Relaxed point defects in Bi2S3 (R-3m)

Each is one defect in a periodic cell, named by the atoms that it adds and removes. Nearby atoms may have rearranged, and its site needn't be the most stable one. Unless it was free, the lattice is the bulk crystal's, which may come from another functional.

One Bi vacancy (Bi23S36, net moment 1 μB), relaxed in r2SCAN+rVV10:
59
Lattice="-12.0508 0 0 -2.0085 -8.1172 -9.3639 -10.0424 -22.0323 -9.3639" pbc="T T T"
S -20.116 -29.954 -18.583
Bi -16.092 -27.95 -16.95
Bi -20.023 -27.895 -16.919
Bi -12.067 -27.827 -16.869
S -17.99 -24.914 -16.301
S -12.129 -25.488 -15.45
S -16.321 -25.532 -15.382
S -16.066 -23.303 -12.68
S -18.121 -19.676 -12.651
S -14.07 -19.701 -12.654
S -10.07 -19.719 -12.665
S -20.15 -23.212 -12.644
S -12.08 -23.216 -12.622
S -16.096 -16.222 -12.606
S -12.08 -16.22 -12.616
S -8.053 -16.246 -12.629
Bi -16.091 -20.822 -11.259
Bi -20.116 -20.864 -11.238
Bi -12.089 -20.887 -11.224
Bi -18.091 -17.393 -11.159
Bi -14.082 -17.375 -11.173
Bi -10.055 -17.429 -11.236
Bi -12.151 -13.901 -11.172
Bi -7.997 -13.944 -11.168
Bi -16.104 -13.962 -11.115
S -16.085 -18.703 -9.454
S -12.084 -18.575 -9.352
S -8.075 -18.572 -9.364
S -14.041 -15.069 -9.373
S -6.093 -15.052 -9.388
S -8.104 -11.604 -9.36
S -12.067 -11.586 -9.335
S -4.052 -11.623 -9.296
S -6.055 -8.095 -9.33
S -2.034 -8.125 -9.344
S -9.928 -15.19 -9.188
Bi -12.217 -16.22 -7.471
Bi -8.171 -16.169 -7.504
Bi -10.121 -12.731 -7.46
Bi -8.045 -9.371 -7.477
Bi -12.118 -9.292 -7.465
Bi -4.036 -9.321 -7.462
Bi -5.971 -12.851 -7.43
Bi -14.208 -12.836 -7.411
S -8.117 -13.941 -6.053
S -12.046 -6.953 -6.095
S -8.05 -7.016 -6.098
S -4.059 -6.961 -6.084
S -12.107 -13.953 -6.03
S -10.077 -10.451 -6.026
S -14.092 -10.434 -6.028
S -6.062 -10.447 -6.043
S -16.125 -13.82 -5.95
S -4.023 -4.664 -3.264
S -8.091 -4.597 -3.269
S -12.035 -4.663 -3.25
Bi -8.044 -2.396 -1.891
Bi -4.077 -2.354 -1.869
Bi -12.061 -2.314 -1.81
